Relaxed point defects in PtS2 (P-3m1)

Each is one defect in a periodic cell, named by the atoms that it adds and removes. Nearby atoms may have rearranged, and its site needn't be the most stable one. Unless it was free, the lattice is the bulk crystal's, which may come from another functional.

One Pt vacancy (Pt17S36, charge -2), loosely relaxed in r2SCAN+rVV10:
53
Lattice="-10.6573 0 0 -5.3286 -9.2295 0 -5.3286 3.0765 10.2529" pbc="T T T"
Pt -3.438 -0.008 0.007
Pt -14.232 -6.27 0.124
Pt -7.085 -6.128 0.091
S -9.118 -0.708 0.794
S -10.624 -4.048 1.127
S -12.353 -7.223 1.248
S -3.509 -4.12 1.214
S -7.132 -3.971 1.227
S -1.731 -1.133 1.209
S -5.227 -1.043 1.209
S -8.84 -7.192 1.255
S -5.374 -7.034 1.476
S -16.027 -5.115 3.837
S -12.444 -5.116 3.885
S -8.907 -5.113 3.898
S -14.245 -2.037 3.925
S -10.662 -2.037 3.893
S -7.13 -2.009 3.936
S -12.46 1.012 3.88
S -8.887 1.011 3.891
S -5.346 1.016 3.944
Pt -14.228 -6.14 5.09
Pt -10.673 -6.145 5.134
Pt -7.123 -6.149 5.1
Pt -12.449 -3.069 5.119
Pt -8.896 -3.069 5.139
Pt -5.353 -3.069 5.14
Pt -10.669 0.006 5.123
Pt -14.222 0.001 5.159
Pt -7.118 0.013 5.181
S -15.992 -7.158 6.318
S -14.231 -4.101 6.321
S -8.885 -7.155 6.375
S -12.455 -7.141 6.377
S -10.668 -4.1 6.356
S -7.125 -4.138 6.36
S -12.43 -1.029 6.356
S -8.899 -1.024 6.379
S -5.326 -1.021 6.432
S -16.067 0.88 8.775
S -15.875 -5.123 9.027
S -17.792 -2.189 9.006
S -14.173 -2.042 9.027
S -8.849 1.033 9.005
S -12.364 1.05 8.971
S -12.394 -5.037 9.069
S -10.632 -2.117 9.111
S -19.785 -5.458 9.426
Pt -14.239 0.091 10.097
Pt -10.613 -0.004 10.241
Pt -7.094 -0.038 10.172
Pt -12.314 3.07 10.234
Pt -15.939 -3.082 10.25

One Pt vacancy (Pt17S36, charge -1, atomic moments summing to 0.7 μB), loosely relaxed in r2SCAN+rVV10:
53
Lattice="-10.6573 0 0 -5.3286 -9.2295 0 -5.3286 3.0765 10.2529" pbc="T T T"
Pt -10.608 -6.168 0.004
Pt -3.446 -0.01 0.001
Pt -7.073 -6.133 0.113
Pt -14.237 -6.244 0.156
S -9.115 -0.697 0.802
S -10.623 -4.051 1.126
S -3.497 -4.104 1.204
S -7.141 -3.961 1.217
S -1.742 -1.141 1.201
S -5.229 -1.04 1.211
S -12.35 -7.22 1.264
S -8.841 -7.202 1.263
S -5.376 -6.991 1.506
S -16.022 -5.121 3.822
S -12.443 -5.111 3.878
S -8.909 -5.112 3.887
S -14.248 -2.033 3.935
S -10.664 -2.038 3.893
S -7.129 -2.007 3.94
S -12.468 1.001 3.888
S -8.881 1.002 3.897
S -5.347 1.016 3.946
Pt -7.121 -6.158 5.081
Pt -14.228 -6.146 5.077
Pt -10.674 -6.139 5.129
Pt -12.448 -3.069 5.119
Pt -8.899 -3.071 5.134
Pt -5.354 -3.069 5.14
Pt -10.67 0 5.125
Pt -14.225 0.009 5.175
Pt -7.119 0.016 5.191
S -15.992 -7.159 6.313
S -14.233 -4.105 6.315
S -7.125 -4.14 6.346
S -12.462 -7.131 6.367
S -8.878 -7.146 6.365
S -10.668 -4.1 6.353
S -12.428 -1.032 6.363
S -8.902 -1.03 6.381
S -5.332 -1.013 6.446
S -16.05 0.838 8.748
S -15.881 -5.123 9.029
S -17.798 -2.2 9.019
S -14.159 -2.057 9.042
S -8.853 1.034 8.991
S -12.361 1.057 8.969
S -12.409 -5.035 9.061
S -10.631 -2.113 9.116
S -19.78 -5.463 9.431
Pt -7.08 -0.047 10.137
Pt -14.24 0.081 10.085
Pt -10.614 0.005 10.239
Pt -12.31 3.074 10.243

One interstitial Pt atom (Pt19S36, charge +4), loosely relaxed in r2SCAN+rVV10:
55
Lattice="-10.6573 0 0 -5.3286 -9.2295 0 -5.3286 3.0765 10.2529" pbc="T T T"
S -12.411 -7.166 1.028
S -8.886 -7.171 1.048
S -5.298 -7.087 1.005
S -8.782 -1.008 1.007
S -1.772 -1.027 1.034
S -10.652 -4.115 1.055
S -7.103 -4.103 1.068
S -3.533 -4.089 1.056
S -5.306 -1.01 1.053
Pt -9.852 0.465 2.312
S -15.96 -5.11 4.008
S -12.419 -5.105 4.006
S -8.855 -5.111 3.999
S -14.183 -2.032 4.008
S -7.075 -2.039 4.018
S -12.4 1.035 4.045
S -5.303 1.029 4.007
S -10.64 -2.027 4.054
S -8.865 1.012 4.194
Pt -10.625 -6.137 5.236
Pt -15.95 -3.061 5.248
Pt -17.731 -6.131 5.254
Pt -14.186 -6.107 5.259
Pt -12.411 -3.053 5.266
Pt -8.845 -3.066 5.256
Pt -14.175 0.016 5.262
Pt -7.049 -0.012 5.274
Pt -10.637 0.009 5.361
S -8.849 -7.152 6.449
S -10.619 -4.094 6.448
S -12.386 -7.155 6.468
S -15.962 -7.13 6.512
S -14.178 -4.079 6.463
S -7.071 -4.088 6.451
S -12.419 -1.023 6.491
S -8.827 -1.047 6.516
S -5.275 -1.022 6.468
S -19.521 -5.104 8.82
S -15.983 -5.123 8.842
S -12.444 -5.118 8.844
S -14.238 -2.052 8.823
S -17.764 -2.041 8.843
S -15.99 1.01 8.836
S -10.673 -2.029 8.854
S -12.436 1.01 8.854
S -8.887 1.023 8.871
Pt -10.66 -6.161 10.024
Pt -17.73 -6.14 10.041
Pt -15.982 -3.075 10.034
Pt -8.866 -3.048 10.043
Pt -14.206 -6.146 10.053
Pt -12.465 -3.055 10.062
Pt -14.214 -0.044 10.076
Pt -10.66 0.004 10.08
Pt -7.102 -0.004 10.057

One interstitial Pt atom (Pt19S36, charge +2), loosely relaxed in r2SCAN+rVV10:
55
Lattice="-10.6573 0 0 -5.3286 -9.2295 0 -5.3286 3.0765 10.2529" pbc="T T T"
S -5.328 -7.12 1.022
S -12.432 -7.104 1.13
S -8.88 -7.107 1.13
S -10.656 -4.063 1.133
S -3.535 -4.055 1.127
S -7.112 -4.049 1.137
S -8.949 -0.924 1.077
S -1.717 -0.94 1.067
S -5.325 -0.96 1.158
Pt -10.624 0.018 2.533
S -15.921 -5.129 3.928
S -12.385 -5.136 3.932
S -8.807 -5.142 3.922
S -14.145 -2.089 3.931
S -7.04 -2.085 3.932
S -5.267 0.997 3.901
S -10.592 -2.069 4.041
S -12.298 0.965 3.987
S -8.878 0.978 3.997
Pt -10.587 -6.182 5.135
Pt -14.143 -0.061 5.145
Pt -14.164 -6.15 5.171
Pt -17.665 -6.15 5.159
Pt -15.917 -3.099 5.17
Pt -12.387 -3.106 5.206
Pt -8.784 -3.114 5.202
Pt -7.026 -0.054 5.156
Pt -10.583 -0.036 5.387
S -8.802 -7.208 6.345
S -12.368 -7.203 6.352
S -14.163 -4.13 6.406
S -10.584 -4.146 6.388
S -7.014 -4.142 6.399
S -5.252 -1.028 6.359
S -15.913 -7.146 6.464
S -12.41 -1.076 6.472
S -8.754 -1.079 6.465
S -19.498 -5.04 8.843
S -12.494 -5.036 8.851
S -17.743 -1.985 8.909
S -14.236 -1.972 8.917
S -10.664 -1.971 8.924
S -15.991 1.033 8.852
S -15.998 -5.087 8.954
S -12.447 1.092 8.967
S -8.88 1.088 8.962
Pt -10.666 -6.079 9.932
Pt -15.989 -3.017 10.145
Pt -12.464 -3.002 10.112
Pt -8.861 -3.01 10.108
Pt -7.084 0.036 10.142
Pt -17.763 -6.055 10.169
Pt -14.224 -6.061 10.156
Pt -14.24 0.038 10.158
Pt -10.661 0.066 10.176

One interstitial Pt atom (Pt19S36, charge +1, atomic moments summing to 0.9 μB), relaxed in r2SCAN+rVV10:
55
Lattice="-10.6573 0 0 -5.3286 -9.2295 0 -5.3286 3.0765 10.2529" pbc="T T T"
S -8.865 -7.142 1.15
S -5.315 -7.143 1.065
S -7.101 -4.075 1.149
S -3.524 -4.075 1.149
S -8.892 -0.972 1.093
S -1.738 -0.976 1.084
S -12.418 -7.142 1.154
S -10.641 -4.07 1.156
S -5.313 -0.981 1.156
Pt -10.625 0.02 2.531
S -15.937 -5.122 3.905
S -12.396 -5.116 3.912
S -8.819 -5.117 3.913
S -14.159 -2.05 3.907
S -7.056 -2.05 3.912
S -5.278 1.019 3.905
S -10.605 -2.047 3.997
S -12.357 1.011 3.969
S -8.853 1.014 3.978
Pt -10.601 -6.154 5.128
Pt -15.93 -3.078 5.132
Pt -17.688 -6.135 5.157
Pt -14.168 -6.135 5.157
Pt -12.397 -3.079 5.173
Pt -8.804 -3.081 5.179
Pt -14.159 -0.024 5.154
Pt -7.038 -0.02 5.159
Pt -10.597 -0.009 5.348
S -12.373 -7.177 6.356
S -8.822 -7.179 6.354
S -15.924 -7.131 6.441
S -14.177 -4.102 6.375
S -10.599 -4.113 6.369
S -7.022 -4.107 6.376
S -12.416 -1.054 6.444
S -8.776 -1.054 6.445
S -5.265 -1.033 6.359
S -19.491 -5.062 8.87
S -12.472 -5.061 8.87
S -17.729 -2.013 8.939
S -14.226 -2.007 8.939
S -10.649 -2.003 8.946
S -15.981 1.017 8.873
S -15.983 -5.083 8.954
S -12.427 1.064 8.959
S -8.875 1.062 8.958
Pt -10.651 -6.106 9.967
Pt -12.445 -3.034 10.137
Pt -8.851 -3.036 10.141
Pt -17.746 -6.091 10.16
Pt -14.211 -6.095 10.154
Pt -15.976 -3.037 10.181
Pt -14.217 0.02 10.159
Pt -10.648 0.039 10.186
Pt -7.08 0.02 10.156

S in place of one Pt atom (Pt38S79, charge +2), relaxed in r2SCAN+rVV10:
117
Lattice="12.4335 3.0765 5.1265 7.1049 6.153 -10.2529 -1.7762 9.2295 10.2529" pbc="T T T"
S 8.886 7.175 -6.328
S 12.444 7.177 -6.348
Pt 7.107 6.155 -5.103
Pt 10.668 6.157 -5.115
Pt 8.89 9.229 -5.116
Pt 12.456 9.23 -5.124
Pt 16.029 9.228 -5.126
S 5.319 5.129 -3.881
S 8.888 5.129 -3.885
S 7.106 8.214 -3.885
S 10.676 8.211 -3.896
S 14.246 8.215 -3.906
S 17.787 8.219 -3.856
S 8.881 11.289 -3.911
S 12.433 7.187 -1.253
S 8.862 13.34 -1.253
S 5.328 13.358 -1.269
S 3.524 4.086 -1.232
S 7.087 4.104 -1.235
S 5.322 7.183 -1.223
S 8.866 7.19 -1.234
S 16.009 7.189 -1.23
S 7.09 10.287 -1.227
S 10.645 10.265 -1.238
S 14.209 10.258 -1.229
S 17.762 10.259 -1.198
S 12.42 13.33 -1.238
Pt 1.755 3.042 -0.015
Pt 5.311 3.072 -0.011
Pt 3.542 6.146 -0.006
Pt 7.093 6.155 -0.003
Pt 10.649 6.157 -0.029
Pt 14.204 6.154 -0.032
Pt 5.322 9.241 0.002
Pt 8.863 9.244 -0.009
Pt 12.422 9.236 -0.018
Pt 15.982 9.236 0.007
Pt 7.082 12.342 -0.004
Pt 10.638 12.315 -0.015
Pt 14.199 12.311 -0.008
Pt 17.758 12.307 0.013
S 3.536 2.045 1.227
S 1.768 5.096 1.21
S 5.323 5.12 1.219
S 8.888 5.124 1.209
S 12.431 5.134 1.18
S 3.551 8.201 1.22
S 7.097 8.209 1.222
S 10.643 8.209 1.203
S 14.194 8.202 1.209
S 5.328 11.297 1.237
S 8.853 11.304 1.212
S 12.414 11.288 1.213
S 15.972 11.292 1.234
S 10.62 14.37 1.209
S 14.195 14.368 1.208
S 17.759 14.382 1.217
S 7.085 14.373 1.261
S 0.002 4.078 3.896
S 3.566 4.092 3.905
S 7.141 4.091 3.902
S 10.679 4.086 3.852
S 1.79 7.168 3.88
S 5.347 7.172 3.899
S 8.908 7.156 3.899
S 12.433 7.164 3.875
S 3.567 10.258 3.904
S 7.118 10.251 3.91
S 10.664 10.252 3.89
S 14.21 10.259 3.891
S 5.33 13.326 3.934
S 8.874 13.336 3.904
S 12.438 13.341 3.893
S 15.993 13.364 3.901
S 14.226 16.416 3.885
S 12.434 3.079 5.119
Pt 3.563 6.15 5.121
Pt 7.124 6.145 5.127
Pt 10.679 6.118 5.115
Pt 0.004 6.153 5.101
Pt 1.78 9.224 5.106
Pt 5.34 9.224 5.131
Pt 8.899 9.216 5.122
Pt 12.439 9.22 5.11
Pt 3.558 12.305 5.146
Pt 7.113 12.303 5.142
Pt 10.668 12.305 5.116
Pt 14.219 12.315 5.118
Pt 12.45 15.389 5.123
Pt 16.007 15.419 5.127
S 0 8.201 6.312
S 3.553 8.202 6.342
S 10.672 8.173 6.339
S 1.753 11.27 6.344
S 8.895 11.27 6.346
S 12.44 11.277 6.335
S 10.675 14.357 6.347
S 14.237 14.374 6.344
S 5.342 5.13 6.35
S 8.9 5.121 6.364
S 12.433 5.101 6.38
S 7.117 8.195 6.351
S 5.329 11.273 6.366
S 8.881 7.171 9.024
S -0.03 10.24 8.97
S 3.515 10.246 9.017
S 7.087 10.249 9.008
S 10.656 10.246 8.998
S 8.874 13.331 8.998
S 12.443 13.33 8.995
Pt 1.733 9.232 10.238
Pt 5.306 9.23 10.235
Pt 8.872 9.232 10.23
Pt 7.094 12.304 10.227
Pt 10.654 12.305 10.217
S 8.875 11.285 11.441
S 5.317 11.284 11.46

One Pt vacancy (Pt38S78, charge -4), relaxed in r2SCAN+rVV10:
116
Lattice="12.4335 3.0765 5.1265 7.1049 6.153 -10.2529 -1.7762 9.2295 10.2529" pbc="T T T"
S 8.891 7.197 -6.471
S 12.449 7.191 -6.392
Pt 7.105 6.156 -5.256
Pt 10.652 6.159 -5.212
Pt 8.881 9.228 -5.183
Pt 12.438 9.23 -5.146
Pt 16.009 9.226 -5.112
S 5.356 5.144 -4
S 8.87 5.134 -4.011
S 7.106 8.175 -3.992
S 10.641 8.185 -3.951
S 14.188 8.19 -3.896
S 8.882 11.251 -3.893
S 17.695 8.159 -3.839
S 15.952 7.146 -1.264
S 17.748 10.248 -1.348
S 14.191 10.255 -1.256
S 5.312 13.264 -1.265
S 3.575 4.111 -1.236
S 7.129 4.104 -1.183
S 5.321 7.188 -1.24
S 8.889 7.157 -1.186
S 12.416 7.152 -1.17
S 7.1 10.24 -1.233
S 10.647 10.243 -1.219
S 8.857 13.342 -1.221
S 12.426 13.347 -1.229
Pt 15.989 9.231 -0.065
Pt 17.762 12.302 -0.063
Pt 1.768 3.061 -0.005
Pt 5.325 3.075 0.016
Pt 3.551 6.154 -0.001
Pt 7.099 6.155 0.023
Pt 5.324 9.239 0.004
Pt 8.875 9.233 0.019
Pt 12.433 9.232 0.01
Pt 7.085 12.33 -0.006
Pt 10.642 12.312 -0.009
Pt 14.206 12.311 -0.019
Pt 14.202 6.149 0.065
Pt 10.658 6.153 0.089
S 3.535 2.045 1.205
S 1.777 5.14 1.235
S 5.312 5.135 1.236
S 3.549 8.21 1.231
S 7.093 8.215 1.236
S 14.235 8.224 1.224
S 5.324 11.3 1.214
S 8.882 11.288 1.23
S 12.436 11.287 1.214
S 16 11.266 1.171
S 7.147 14.339 1.244
S 10.649 14.348 1.229
S 14.202 14.337 1.25
S 8.857 5.136 1.311
S 10.661 8.226 1.269
S 17.765 14.319 1.26
S 12.42 5.134 1.36
S 5.339 13.326 3.768
S 8.902 13.325 3.816
S -0.007 4.142 3.868
S 3.556 4.125 3.878
S 7.109 4.113 3.898
S 10.612 4.123 3.883
S 5.322 7.174 3.914
S 8.877 7.173 3.898
S 12.435 7.161 3.913
S 3.523 10.237 3.904
S 7.097 10.235 3.859
S 10.666 10.246 3.891
S 14.21 10.252 3.896
S 12.446 13.327 3.892
S 15.981 13.321 3.892
S 14.224 16.417 3.923
S 1.758 7.195 3.957
Pt 7.101 12.308 5.039
Pt 7.116 6.149 5.137
Pt 10.674 6.131 5.134
Pt 3.552 6.151 5.147
Pt 5.326 9.229 5.118
Pt 8.883 9.228 5.109
Pt 12.434 9.222 5.123
Pt 3.556 12.312 5.063
Pt 10.659 12.306 5.105
Pt 14.207 12.307 5.128
Pt 12.434 15.386 5.111
Pt 15.99 15.4 5.132
Pt -0.004 6.159 5.19
Pt 1.769 9.23 5.194
S 8.901 5.12 6.348
S 7.111 8.218 6.347
S 5.343 11.309 6.298
S 8.87 11.304 6.314
S 10.629 14.358 6.311
S 5.332 5.114 6.356
S 12.446 5.197 6.392
S 3.568 8.206 6.384
S 10.658 8.222 6.36
S 1.807 11.315 6.392
S 12.437 11.273 6.367
S 14.183 14.35 6.364
S 0.01 8.213 6.476
S 8.876 7.209 9.021
S 0.063 10.303 8.966
S 3.569 10.271 9.023
S 7.118 10.276 9.079
S 10.652 10.285 9.119
S 8.888 13.327 9.139
S 12.403 13.317 9.128
Pt 1.749 9.235 10.24
Pt 5.32 9.231 10.274
Pt 8.878 9.233 10.311
Pt 7.107 12.302 10.34
Pt 10.654 12.305 10.384
S 5.31 11.27 11.519
S 8.868 11.263 11.598

One Pt vacancy (Pt38S78, charge -3, atomic moments summing to 0.7 μB), relaxed in r2SCAN+rVV10:
116
Lattice="12.4335 3.0765 5.1265 7.1049 6.153 -10.2529 -1.7762 9.2295 10.2529" pbc="T T T"
S 8.894 7.187 -6.434
S 12.459 7.191 -6.375
Pt 7.11 6.154 -5.217
Pt 10.665 6.16 -5.185
Pt 8.885 9.227 -5.169
Pt 12.451 9.234 -5.137
Pt 16.038 9.241 -5.102
S 5.35 5.136 -3.97
S 8.882 5.134 -3.975
S 7.109 8.183 -3.965
S 10.654 8.194 -3.936
S 14.21 8.202 -3.892
S 8.883 11.259 -3.9
S 17.683 8.154 -3.809
S 17.754 10.245 -1.312
S 5.342 13.256 -1.266
S 3.552 4.1 -1.239
S 7.107 4.093 -1.202
S 5.309 7.179 -1.244
S 8.878 7.152 -1.206
S 12.42 7.157 -1.188
S 15.957 7.153 -1.249
S 7.1 10.226 -1.243
S 10.649 10.237 -1.227
S 14.196 10.252 -1.246
S 8.858 13.322 -1.235
S 12.423 13.338 -1.235
Pt 1.744 3.035 -0.022
Pt 5.305 3.063 0.004
Pt 3.541 6.143 -0.004
Pt 7.089 6.144 0.006
Pt 14.202 6.148 0.047
Pt 5.323 9.229 -0.003
Pt 8.875 9.22 0.005
Pt 12.432 9.227 0.006
Pt 15.989 9.229 -0.044
Pt 7.102 12.298 -0.009
Pt 10.644 12.301 -0.014
Pt 14.205 12.306 -0.015
Pt 17.762 12.301 -0.045
Pt 10.652 6.147 0.057
S 3.514 2.025 1.201
S 1.768 5.121 1.228
S 5.306 5.121 1.227
S 3.55 8.202 1.227
S 7.092 8.201 1.224
S 14.225 8.217 1.226
S 5.338 11.287 1.217
S 8.889 11.269 1.226
S 12.432 11.283 1.215
S 15.994 11.271 1.187
S 7.151 14.3 1.249
S 10.634 14.344 1.216
S 14.195 14.343 1.238
S 17.764 14.33 1.247
S 8.853 5.131 1.276
S 12.415 5.131 1.316
S 10.656 8.212 1.252
S 5.344 13.327 3.808
S 8.906 13.327 3.848
S -0.005 4.129 3.877
S 3.564 4.115 3.886
S 7.124 4.114 3.907
S 10.608 4.158 3.875
S 1.765 7.187 3.936
S 5.327 7.175 3.908
S 8.87 7.189 3.897
S 12.421 7.171 3.906
S 3.534 10.241 3.898
S 7.103 10.245 3.872
S 10.666 10.257 3.899
S 14.208 10.256 3.896
S 12.452 13.337 3.897
S 15.99 13.337 3.895
S 14.245 16.433 3.923
Pt 3.554 6.152 5.139
Pt 7.115 6.157 5.138
Pt 10.657 6.161 5.132
Pt 5.328 9.23 5.118
Pt 8.884 9.238 5.119
Pt 12.435 9.23 5.126
Pt 3.557 12.309 5.077
Pt 7.107 12.311 5.067
Pt 10.67 12.314 5.118
Pt 14.217 12.314 5.128
Pt 12.454 15.395 5.12
Pt 16.014 15.423 5.145
Pt -0.003 6.157 5.168
Pt 1.77 9.229 5.168
S 5.339 11.301 6.312
S 8.881 11.306 6.331
S 10.652 14.365 6.325
S 5.336 5.12 6.358
S 8.901 5.138 6.359
S 12.416 5.201 6.389
S 0.004 8.212 6.436
S 3.563 8.206 6.37
S 7.11 8.221 6.351
S 10.659 8.232 6.366
S 1.802 11.305 6.373
S 12.449 11.279 6.367
S 14.207 14.358 6.363
S 0.076 10.303 8.933
S 8.876 7.199 9.023
S 3.549 10.256 9.016
S 7.105 10.263 9.06
S 10.65 10.274 9.089
S 8.877 13.324 9.099
S 12.409 13.321 9.094
Pt 1.721 9.218 10.226
Pt 5.308 9.223 10.26
Pt 8.874 9.231 10.293
Pt 7.094 12.297 10.308
Pt 10.649 12.304 10.341
S 5.3 11.266 11.499
S 8.865 11.271 11.558

One S vacancy (Pt39S77, charge -2), loosely relaxed in r2SCAN+rVV10:
116
Lattice="12.4335 3.0765 5.1265 7.1049 6.153 -10.2529 -1.7762 9.2295 10.2529" pbc="T T T"
S 8.851 7.169 -6.388
S 12.423 7.171 -6.372
Pt 7.086 6.131 -5.153
Pt 10.642 6.141 -5.154
Pt 8.862 9.218 -5.148
Pt 12.434 9.222 -5.139
Pt 16.005 9.241 -5.127
S 5.299 5.111 -3.923
S 8.869 5.116 -3.917
S 7.081 8.181 -3.932
S 10.641 8.191 -3.924
S 14.203 8.196 -3.912
S 17.793 8.205 -3.931
S 8.859 11.266 -3.917
S 5.305 13.147 -1.36
S 15.962 7.152 -1.259
S 7.091 10.213 -1.262
S 14.19 10.239 -1.258
S 17.759 10.219 -1.289
S 8.857 13.322 -1.255
S 12.414 13.323 -1.253
S 3.542 4.093 -1.238
S 7.078 4.086 -1.23
S 5.307 7.155 -1.24
S 8.856 7.157 -1.235
S 12.405 7.16 -1.236
S 10.634 10.235 -1.247
Pt 0.017 0.044 0.021
Pt 1.729 3.049 -0.027
Pt 5.285 3.059 -0.009
Pt 3.517 6.124 -0.012
Pt 7.08 6.136 -0.001
Pt 10.632 6.138 0.002
Pt 14.187 6.136 -0.013
Pt 5.303 9.21 -0.037
Pt 8.86 9.212 -0.014
Pt 12.412 9.215 -0.016
Pt 15.968 9.213 -0.04
Pt 7.075 12.286 -0.046
Pt 10.635 12.294 -0.028
Pt 14.189 12.292 -0.028
Pt 17.743 12.281 -0.041
S 3.497 2.026 1.222
S 1.732 5.093 1.224
S 5.297 5.112 1.223
S 8.856 5.115 1.232
S 12.411 5.115 1.23
S 3.52 8.187 1.204
S 7.079 8.197 1.22
S 10.636 8.192 1.228
S 14.198 8.196 1.203
S 5.309 11.264 1.181
S 8.858 11.278 1.202
S 12.414 11.268 1.204
S 15.968 11.259 1.19
S 7.071 14.339 1.185
S 10.635 14.338 1.204
S 14.188 14.34 1.209
S 17.752 14.332 1.207
S 8.731 7.241 3.784
S -0.02 4.07 3.856
S 3.544 4.09 3.887
S 7.113 4.096 3.895
S 12.419 7.135 3.93
S 1.766 7.166 3.874
S 5.311 7.162 3.887
S 3.531 10.238 3.879
S 10.645 10.239 3.88
S 14.189 10.232 3.88
S 7.078 10.252 3.873
S 5.311 13.312 3.872
S 8.864 13.317 3.874
S 12.421 13.323 3.884
S 15.941 13.318 3.858
S 14.205 16.416 3.893
S 10.719 4.136 3.972
Pt -0.016 6.131 5.095
Pt 3.543 6.14 5.113
Pt 7.107 6.147 5.108
Pt 1.758 9.212 5.113
Pt 5.313 9.217 5.107
Pt 8.861 9.214 5.089
Pt 12.413 9.211 5.114
Pt 3.531 12.289 5.102
Pt 7.089 12.294 5.105
Pt 10.642 12.297 5.107
Pt 14.188 12.293 5.11
Pt 12.426 15.38 5.111
Pt 15.98 15.379 5.093
Pt 10.726 6.142 5.156
S 8.911 5.151 6.332
S -0.018 8.176 6.335
S 3.537 8.19 6.337
S 7.096 8.198 6.326
S 10.638 8.181 6.322
S 1.755 11.268 6.339
S 5.313 11.271 6.33
S 8.873 11.265 6.338
S 12.406 11.271 6.345
S 10.637 14.351 6.331
S 14.198 14.358 6.341
S 5.327 5.111 6.355
S 8.863 7.165 9
S 7.085 10.244 9.013
S 10.639 10.242 9.011
S 3.522 10.25 9.004
S 8.858 13.317 9.028
S 12.408 13.312 9.017
S -0.053 10.259 9.057
Pt 1.747 9.217 10.232
Pt 5.304 9.217 10.233
Pt 8.864 9.212 10.239
Pt 7.08 12.291 10.252
Pt 10.635 12.289 10.251
S 5.293 11.264 11.467
S 8.86 11.263 11.48
